Relaxed structures: amorphous Ge26Te45S29

A learned potential made each cell by melting and quenching, and DFT then relaxed it at 0 K.

A cell of the glass, with its volume free (26 Ge, 29 S and 45 Te atoms), relaxed in r2SCAN+rVV10:
100
Lattice="14.5254 0 0 0 14.5254 0 0 0 14.5254" pbc="T T T"
S 7.907 10.31 0.187
Te 5.799 13.501 0.172
S 6.336 2.148 0.533
Ge 11.23 7.629 1.04
Te 2.446 0.761 1.235
Te 1.726 11.172 1.3
Ge 8.388 1.987 1.477
Te 5.331 5.663 1.495
Te 4.168 9.811 1.488
Te 1.312 6.825 1.891
Te 12.88 13.509 1.876
S 10.828 9.579 2.185
S 8.809 14.449 2.228
S 11.815 6.006 2.493
Ge 6.438 7.98 2.52
Te 0.525 2.277 2.56
Te 2.717 4.534 2.572
S 8.237 3.541 3.059
Ge 10.847 14.385 3.297
S 8.335 7.022 3.39
Ge 13.673 6.832 3.477
Te 7.662 11.015 3.61
S 11.495 1.986 3.668
Ge 9.326 8.955 3.741
Te 13.607 9.449 3.764
Te 5.851 14.434 4.031
Te 3.872 12.505 4.321
Te 14.024 12.948 4.287
Ge 9.682 2.858 4.623
Te 1.695 8.868 4.602
Te 1.153 0.695 4.859
Te 4.637 2.236 4.905
Te 4.853 8.002 4.892
Ge 5.536 10.631 5.109
Te 10.193 12.612 5.23
Te 14.314 5.006 5.267
S 10.609 8.565 5.533
S 10.567 4.621 5.659
S 8.509 1.523 5.975
Te 3.403 5.093 6.149
S 7.209 5.208 6.146
Te 1.889 10.695 6.73
Ge 6.545 7.963 6.98
Ge 9.01 8.392 7.087
S 11.996 1.163 7.212
Te 11.961 11.709 7.247
Ge 9.127 4.952 7.317
Ge 4.578 1.785 7.518
Ge 5.505 4.995 7.638
Te 1.607 13.87 7.644
Ge 14.209 5.897 7.747
Ge 9.865 1.557 7.764
Te 5.933 10.481 7.81
S 5.602 14.404 7.906
Te 8.807 10.849 7.995
Te 12.969 8.157 8.187
Te 2.101 2 8.275
S 12.893 4.152 8.341
S 9.748 6.77 8.486
Ge 11.765 13.93 8.6
Te 2.138 5.915 8.69
S 5.774 6.885 8.799
Ge 4.02 12.947 8.772
S 5.683 3.216 8.903
S 9.298 3.412 8.911
Te 0.51 9.692 8.991
S 9.615 14.349 9.16
Te 3.664 9.724 10.404
Te 13.595 13.74 10.418
Ge 12.845 3.943 10.562
S 0.398 3.262 10.963
S 6.841 12.233 11.016
Te 3.446 14.369 11.058
S 11.326 2.433 11.251
S 12.166 5.883 11.42
S 7.206 1.094 11.54
S 7.074 8.641 11.493
Te 10.508 10.153 11.548
Te 1.498 6.722 11.611
Ge 5.735 10.423 11.816
Te 4.386 5.278 11.934
Te 7.189 4.904 12.01
Ge 5.811 13.929 12.113
Ge 12.364 0.661 12.164
Te 1.916 9.877 12.582
Ge 13.831 6.178 12.885
Ge 8.67 9.028 13.017
Ge 0.458 2.871 13.144
Ge 7.481 2.606 13.167
Te 2.195 12.576 13.403
Te 11.88 11.476 13.505
Te 10.556 13.885 13.557
S 13.928 1.005 13.739
Te 2.985 2.625 13.759
Te 4.227 7.259 14.033
Te 9.252 6.692 14.125
S 9.54 2.569 14.171
Te 13.359 8.367 14.223
Ge 5.777 10.949 14.24
S 13.867 4.435 14.307

A cell of the glass, with its volume free (26 Ge, 29 S and 45 Te atoms), relaxed in r2SCAN+rVV10:
100
Lattice="14.6626 0 0 0 14.6626 0 0 0 14.6626" pbc="T T T"
Te 2.728 7.01 0.04
Ge 5.228 2.65 0.097
Te 7.841 3.365 0.124
Te 13.043 7.124 0.284
S 8.182 10.467 0.305
Ge 11.099 1.154 1.05
S 11.967 13.648 1.081
Te 2.132 4.588 1.197
Te 13.168 4.637 1.488
Te 5.246 13.971 1.461
S 9.328 7.141 1.683
Ge 14.046 14.075 1.672
Ge 11.357 8.038 2.021
Te 4.543 10.271 2.038
S 11.419 10.268 1.968
Te 4.679 4.132 2.244
Ge 9.218 10.623 2.253
Ge 3.062 8.192 2.365
Te 3.016 0.61 2.642
S 0.264 12.277 2.663
S 0.917 8.522 2.934
S 13.984 1.179 3.084
S 8.825 12.637 3.134
S 10.385 1.431 3.32
Te 7.807 4.54 3.39
S 8.347 9.37 3.883
S 4.182 7.19 4.038
Te 6.75 1.925 4.167
Te 11.277 4.73 4.342
Ge 12.169 0.633 4.353
Te 12.362 7.285 4.384
Te 1.128 4.521 4.529
Ge 14.009 12.402 4.72
S 11.896 13.099 4.674
Ge 8.256 11.372 4.92
Te 4.22 0.701 5.038
Ge 1.111 9.446 4.963
Te 2.946 11.224 5.031
Ge 2.662 6.338 5.462
S 13.738 10.284 5.469
S 6.204 11.946 5.582
Te 7.452 5.891 5.667
S 12.333 1.747 6.3
Te 0.749 13.821 6.347
Ge 10.376 8.025 6.426
S 1.496 7.929 6.575
Te 10.022 5.241 6.821
Te 7.124 2.243 6.868
S 4.123 5.365 6.886
Te 8.577 14.479 7.085
Te 0.645 3.42 7.167
Te 9.402 11.246 7.304
Ge 6.777 11.142 7.618
Ge 13.521 0.336 7.677
S 6.225 8.96 7.755
Te 2.91 10.936 7.841
Te 3.745 13.555 8.148
Te 13.128 5.867 8.182
Ge 2.73 4.443 8.387
Te 11.956 8.389 8.546
S 12.135 13.472 8.591
Ge 10.35 0.086 8.986
Te 3.819 2.237 9.363
S 8.509 6.991 9.494
Te 14.531 1.696 9.639
S 10.848 2.205 9.555
Te 0.133 9.942 9.661
Te 6.05 12.438 9.727
Ge 7.058 8.668 9.815
S 7.577 3.681 10.008
Te 2.287 6.374 10.046
Ge 14.411 6.003 10.516
Te 8.258 10.757 10.704
Te 1.419 13.74 10.712
S 9.329 13.881 10.795
Ge 5.711 2.884 10.989
Ge 9.356 2.771 11.114
S 5.331 7.946 11.077
Te 2.284 11.037 11.152
Ge 8.683 6.38 11.637
Te 13.927 8.284 11.711
S 6.217 0.943 12.025
S 12.6 0.191 12.183
Te 10.581 4.783 12.217
Te 11.51 11.022 12.316
Te 0.36 4.186 12.364
Ge 10.847 13.503 12.437
Ge 6.362 6.522 12.477
Te 4.625 4.568 12.718
S 9.597 8.16 12.719
Ge 14.45 13.615 12.803
Ge 8.175 1.582 12.954
Te 13.847 11.258 13.747
Te 4.561 12.99 13.697
Te 12.989 2.963 13.881
Te 3.108 10.679 14.329
Te 9.087 14.255 14.352
S 6.403 7.362 14.559
Ge 8.436 8.268 14.599
S 0.765 14.599 14.643

A cell of the glass, with its volume free (26 Ge, 29 S and 45 Te atoms), relaxed in r2SCAN+rVV10:
100
Lattice="14.7242 0 0 0 14.7242 0 0 0 14.7242" pbc="T T T"
Ge 14.051 7.147 0.12
Te 7.863 2.898 0.223
Te 8.471 13.059 0.416
Te 9.849 4.831 0.549
Te 2.606 10.988 0.778
S 3.959 4.807 0.851
Ge 8.077 6.726 0.883
Ge 4.62 2.658 1.299
S 1.198 7.088 1.34
Te 8.882 9.174 1.251
S 12.273 7.467 1.454
Te 0.055 11.434 1.609
S 4.507 8.232 1.833
Te 11.911 13.407 2.343
S 6.085 14.67 2.258
Ge 4.868 6.087 2.434
Te 1.857 14.247 2.401
Te 12.822 2.232 2.481
Ge 7.425 1.777 2.605
S 7.09 6.044 2.775
Ge 9.387 13.753 2.757
Te 14.401 4.305 3.27
Ge 12.854 6.386 3.374
Te 2.808 1.902 3.549
S 9.279 1.085 3.637
S 4.926 11.696 3.713
S 6.411 3.124 4.107
Ge 6.367 13.359 4.057
S 8.378 12.374 4.222
Te 10.42 5.948 4.333
Te 14.651 11.075 4.396
Te 3.729 5.71 4.728
S 14.051 7.732 4.684
Ge 0.978 13.451 4.739
Te 10.563 8.834 5
Ge 4.975 1.706 5.114
Te 2.459 9.286 5.226
Ge 3.735 11.498 5.625
Te 13.978 0.373 5.76
S 5.987 14.579 5.873
Te 4.87 7.92 5.972
Te 11.284 11.706 6.134
S 2.638 13.345 6.237
Ge 12.613 7.756 6.565
Te 7.811 6.18 6.911
S 4.38 2.658 7.036
Te 1.008 2.027 7.089
Te 8.746 8.767 7.109
Te 10.295 4.657 7.188
Te 5.719 11.071 7.255
Ge 6.447 3.501 7.669
Te 13.265 10.195 7.661
Te 10.872 0.151 7.981
Te 12.528 2.751 8.21
Te 9.63 12.228 8.244
Te 2.994 6.147 8.286
Te 13.727 5.6 8.675
S 0.054 13.303 8.844
Ge 1.179 0.506 9.186
Te 6.853 1.146 9.193
S 2.435 10.511 9.503
Te 5.38 5.22 9.648
Ge 4.661 10.766 9.589
S 3.184 14.266 9.683
Ge 9.44 1.243 9.82
Te 1.299 4.446 9.768
Te 14.337 8.172 9.89
Te 10.385 3.709 9.987
Te 11.689 8.864 10.101
Ge 1.78 12.564 10.067
S 5.641 8.981 10.552
S 0.565 1.455 11.145
S 5.326 12.308 11.078
S 12.497 13.936 11.2
Ge 6.226 2.308 11.498
Te 3.941 3.531 11.565
Te 7.853 4.292 11.654
S 9.223 0.263 11.851
Ge 6.317 10.528 12.047
Te 8.842 11.057 11.982
Ge 14.483 14.332 12.125
S 1.098 12.529 12.194
Te 10.832 7.324 12.4
Ge 11.266 0.12 12.827
Te 13.608 5.295 13.078
S 3.33 7.762 13.12
S 11.794 2.253 13.301
Te 5.968 0.483 13.361
S 14.644 8.874 13.524
Ge 10.052 9.465 13.672
Te 12.155 11.001 13.717
S 6.681 6.756 13.809
Te 3.392 1.394 13.853
Te 0.768 3.608 14.171
S 5.606 10.373 14.162
Ge 5.1 8.188 14.414
S 14.284 14.576 14.353
Ge 1.887 8.651 14.587
Ge 11.003 13.124 14.618
Ge 13.558 1.973 14.688

A cell of the glass, with its volume free (26 Ge, 29 S and 45 Te atoms), relaxed in r2SCAN+rVV10:
100
Lattice="14.8115 0 0 0 14.8115 0 0 0 14.8115" pbc="T T T"
S 6.639 12.65 0.115
Te 2.892 13.678 0.314
Ge 8.793 12.183 0.439
Te 10.619 7.088 0.54
S 1.076 8.311 0.791
Te 14.754 10.47 0.996
Ge 6.587 14.713 1.007
S 7.748 4.595 1.134
Ge 4.729 8.855 1.247
S 6.911 9.147 1.221
Te 12.919 5.461 1.362
Te 4.27 6.317 1.582
S 4.598 0.506 1.696
Te 3.099 3.14 2.423
Te 1.123 5.096 2.455
S 9.168 11.471 2.521
Te 1.356 12.286 2.559
S 7.949 0.058 2.804
Te 13.984 1.502 3.234
S 3.651 9.399 3.16
Te 10.096 7.123 3.525
S 5.508 12.346 3.476
Ge 11.675 5.075 3.645
Ge 7.694 12.807 3.597
S 10.417 3.209 3.811
Te 13.026 8.854 3.963
Ge 14.758 3.725 4.332
Ge 5.157 10.369 4.461
S 11.284 13.92 4.528
Te 0.768 9.994 4.588
Te 7.116 8.719 4.767
Ge 3.464 3.447 4.992
Te 2.641 14.578 5.175
Ge 13.042 0.259 5.338
S 13.209 5.083 5.274
Te 4.793 1.349 5.722
S 8.169 12.559 5.764
Te 4.847 5.43 5.939
Ge 10.299 2.769 6.012
S 1.431 3.512 6.01
S 8.696 1.198 6.176
S 14.385 13.546 6.221
Ge 9.777 14.05 6.156
S 3.99 10.786 6.357
S 11.141 10.628 6.5
Ge 12.77 9.066 6.569
Te 2.671 6.912 6.841
Te 9.873 6.877 7.023
Ge 1.048 0.298 7.245
Te 12.429 1.918 7.216
Te 0.258 9.984 7.363
Te 6.79 8.325 7.496
Ge 4.246 8.871 7.55
Te 9.069 4.367 7.678
Te 12.342 7.242 8.348
S 10.32 13.717 8.292
Ge 11.029 11.586 8.507
Te 5.072 13.645 8.601
S 3.116 2.396 8.76
Te 2.41 13.048 8.754
Te 14.525 4.326 8.887
Te 13.348 11.787 9.705
Ge 4.622 1.099 9.826
Te 5.251 5.811 9.875
Te 3.74 9.748 9.981
Te 9.387 10.229 9.997
Ge 1.427 2.895 10.197
Te 6.972 2.095 10.265
Te 0.361 6.622 10.365
Te 14.697 0.725 10.575
Ge 2.031 14.036 11.203
Ge 4.874 7.869 11.439
Ge 6.479 4.31 11.601
S 8.225 13.45 11.729
S 3.758 0.515 11.812
Te 0.528 9.41 11.809
Te 8.732 5.545 12.017
Ge 9.774 11.841 11.953
Te 12.175 12.895 12.001
Te 10.436 1.839 12.054
S 6.615 8.925 12.321
Te 2.226 4.013 12.399
Te 11.885 6.902 12.487
Te 14.527 5.332 12.734
S 3.382 7.038 12.917
Te 12.866 9.438 13.05
Te 1.257 12.469 13.068
Ge 8.949 0.113 13.261
Te 14.21 1.126 13.41
S 5.343 4.061 13.485
Ge 2.283 8.809 13.757
S 9.384 10.57 13.806
S 7.325 1.295 14.223
Ge 7.6 7.85 14.15
Te 11.338 3.103 14.337
Te 1.833 1.534 14.433
S 3.847 10.24 14.437
Ge 9.383 4.838 14.477
Ge 6.193 5.789 14.737
S 10.206 13.886 14.802

A cell of the glass, with its volume free (26 Ge, 29 S and 45 Te atoms), relaxed in r2SCAN+rVV10:
100
Lattice="14.7002 0 0 0 14.7002 0 0 0 14.7002" pbc="T T T"
Ge 12.954 0.799 0.034
Ge 8.374 8.957 0.055
S 10.947 4.579 0.294
Ge 9.3 3.053 0.441
S 7.422 14.238 0.414
Ge 13.52 11.684 0.492
Ge 3.031 7.075 0.579
S 5.221 6.646 0.797
Te 2.678 9.596 1.026
S 14.22 6.518 1.114
Te 12.199 9.542 1.139
S 7.396 3.994 1.201
S 9.77 1.116 1.468
Ge 5.142 10.196 1.546
Te 2.065 3.246 1.578
S 13.259 2.075 1.845
Ge 1.472 5.718 1.952
S 8.839 8.02 2.011
S 4.856 12.363 2.118
Ge 6.994 13.006 2.23
S 8.704 11.556 2.444
Te 0.274 12.305 2.574
Ge 11.385 1.534 2.954
S 5.801 9.212 3.408
Ge 7.991 9.617 3.351
Te 14.63 9.743 3.506
S 11.613 14.146 3.795
Te 5.224 1.444 4.013
Te 11.918 7.032 4.29
Te 10.447 3.348 4.423
Ge 6.922 14.123 4.428
Te 0.945 6.196 4.459
Ge 12.871 4.523 4.762
Te 3.072 14.64 4.84
Te 9.293 6.599 5.056
Te 2.897 8.09 5.206
Te 14.567 1.734 5.53
Te 12.698 10.231 5.525
S 6.121 12.312 5.505
Ge 12.75 14.518 5.698
S 8.57 0.119 5.76
Te 4.72 6.097 5.808
Te 8.647 9.166 5.822
Te 6.715 3.394 5.913
Te 13.968 12.393 6.6
Ge 4.517 13.398 6.599
S 12.696 4.701 7.123
Ge 7.21 1.205 7.246
Te 4.904 9.545 7.221
Te 2.658 3.329 7.275
Te 11.256 0.84 7.581
Ge 13.195 2.604 7.572
Te 8.997 4.316 7.642
Te 3.071 11.526 7.71
Te 14.27 8.062 8.001
S 5.469 0.08 8.108
S 1.536 14.228 8.36
Te 4.607 6.565 8.625
Te 7.149 10.953 8.851
Ge 1.561 1.719 8.954
Te 10.877 7.663 9.063
Te 4.473 3.866 9.298
Te 8.246 6.64 9.285
Te 8.327 2.173 9.377
S 14.191 2.329 9.593
Te 0.103 5.984 9.752
Te 0.156 10.112 9.752
Te 9.305 12.646 9.815
Te 12.209 11.031 10.2
Te 12.815 13.707 10.344
Ge 2.08 13.92 10.55
Ge 12.408 6.337 10.766
S 2.723 1.382 10.871
Te 7.56 9.173 10.939
Te 3.906 12.138 10.867
S 11.099 4.546 11.215
Te 4.899 8.39 11.677
S 6.72 14.613 11.742
Ge 0.13 13.499 12.025
Te 8.551 13.089 12.37
S 5.673 4.701 12.496
S 12.731 7.447 12.748
Te 2.207 6.481 12.828
S 11.759 1.607 12.974
S 14.179 4.142 12.998
Ge 11.927 3.792 13.137
Te 0.397 11.171 13.137
S 8.477 2.379 13.167
Ge 6.006 6.718 13.393
S 8.195 7.096 13.448
Ge 1.834 3.074 13.596
Ge 14.426 6.31 13.623
Te 3.718 12.742 13.603
Te 10.433 10.115 13.657
Ge 5.664 14.449 13.698
Ge 6.566 3.233 13.951
Te 0.755 0.419 14.1
S 4.826 1.802 14.14
S 6.54 10.246 14.478
Te 11.587 13.312 14.671

A cell of the glass, with its volume free (26 Ge, 29 S and 45 Te atoms), relaxed in r2SCAN+rVV10:
100
Lattice="14.6421 0 0 0 14.6421 0 0 0 14.6421" pbc="T T T"
S 14.29 7.133 0.018
Ge 9.784 4.893 0.192
Ge 12.847 5.473 0.426
Te 9.223 2.327 0.572
Te 0.202 10.781 0.7
S 5.056 7.112 0.986
Te 14.145 13.526 0.971
Te 13.93 3.28 1.281
Te 10.593 12.33 1.267
Ge 11.303 8.849 1.373
Ge 6.861 5.889 1.535
S 2.871 4.566 1.833
Te 6.136 3.388 2.111
Te 11.015 6.268 2.249
Te 5.252 11.183 2.335
Te 9.248 10.101 2.375
Ge 3.691 6.473 2.633
Te 13.444 9.676 2.725
S 2.05 1.537 2.892
S 2.182 7.994 3.135
Te 4.346 13.606 3.218
Te 7.491 14.585 3.213
Te 8.176 7.013 3.403
Te 10.265 2.971 3.748
Ge 1.996 3.65 3.67
Te 14.201 4.57 3.752
Te 1.7 12.618 3.932
Ge 7.715 2.484 3.977
Te 13.126 0.967 4.211
Ge 0.992 0.47 4.567
Te 10.961 12.516 4.668
Te 4.854 6.136 4.914
Ge 2.535 7.628 5.457
Te 8.119 13.131 5.472
Te 3.961 10.072 5.575
Te 12.791 7.015 5.707
Te 3.328 3.659 5.899
S 6.859 2.85 6.007
Te 8.497 9.777 6.095
Te 10.67 3.939 6.348
Ge 11.217 10.276 6.292
Te 0 10.188 6.466
Te 12.243 14.29 6.461
Ge 2.137 11.902 6.589
Te 1.97 1.212 6.838
Te 5.448 13.416 6.817
Te 8.99 7.215 6.983
Ge 8.629 2.773 7.401
Te 13.926 4.496 7.583
Te 5.693 10.121 7.863
Te 5.704 7.323 8.033
Te 11.507 7.589 8.068
S 8.79 0.785 8.405
Ge 6.649 0.149 8.622
Te 13.974 1.888 8.597
Ge 13.682 11.252 8.611
Te 11.155 11.804 8.568
S 1.793 7.491 8.929
S 0.102 13.231 8.946
S 8.175 4.275 9.03
S 5.301 1.912 9.1
Ge 0.768 5.534 9.487
S 2.659 10.778 9.843
S 2.332 3.967 9.869
Te 11.665 2.607 10.177
Ge 6.672 3.214 10.296
S 6.864 13.335 10.326
S 2.985 14.398 10.327
Ge 1.238 9.114 10.384
S 13.775 9.838 10.37
Te 8.019 10.175 10.444
Ge 6.428 6.86 10.517
Ge 1.586 12.661 10.513
Te 8.851 7.663 11.15
S 14.029 5.885 11.235
S 5.606 4.915 11.269
Te 11.092 0.302 11.58
S 4.913 8.043 11.693
S 7.594 1.996 11.928
Ge 2.125 3.396 12.024
Ge 6.473 0.041 12.065
Ge 6.103 9.825 12.22
Ge 4.019 0.306 12.26
S 0.472 12.429 12.403
Te 0.08 1.816 12.458
S 1.683 8.654 12.513
S 4.07 2.518 12.615
S 4.7 11.502 12.705
Ge 0.769 6.633 12.803
S 11.421 5.112 13.324
S 2.418 5.233 13.266
Te 10.231 11.597 13.262
Te 11.625 9.189 13.429
Ge 0.994 14.257 13.62
Te 11.527 1.096 14.179
S 7.923 5.93 14.187
S 7.114 9.693 14.202
Te 7.597 13.769 14.199
S 3.17 14.125 14.155
Ge 6.042 11.654 14.536
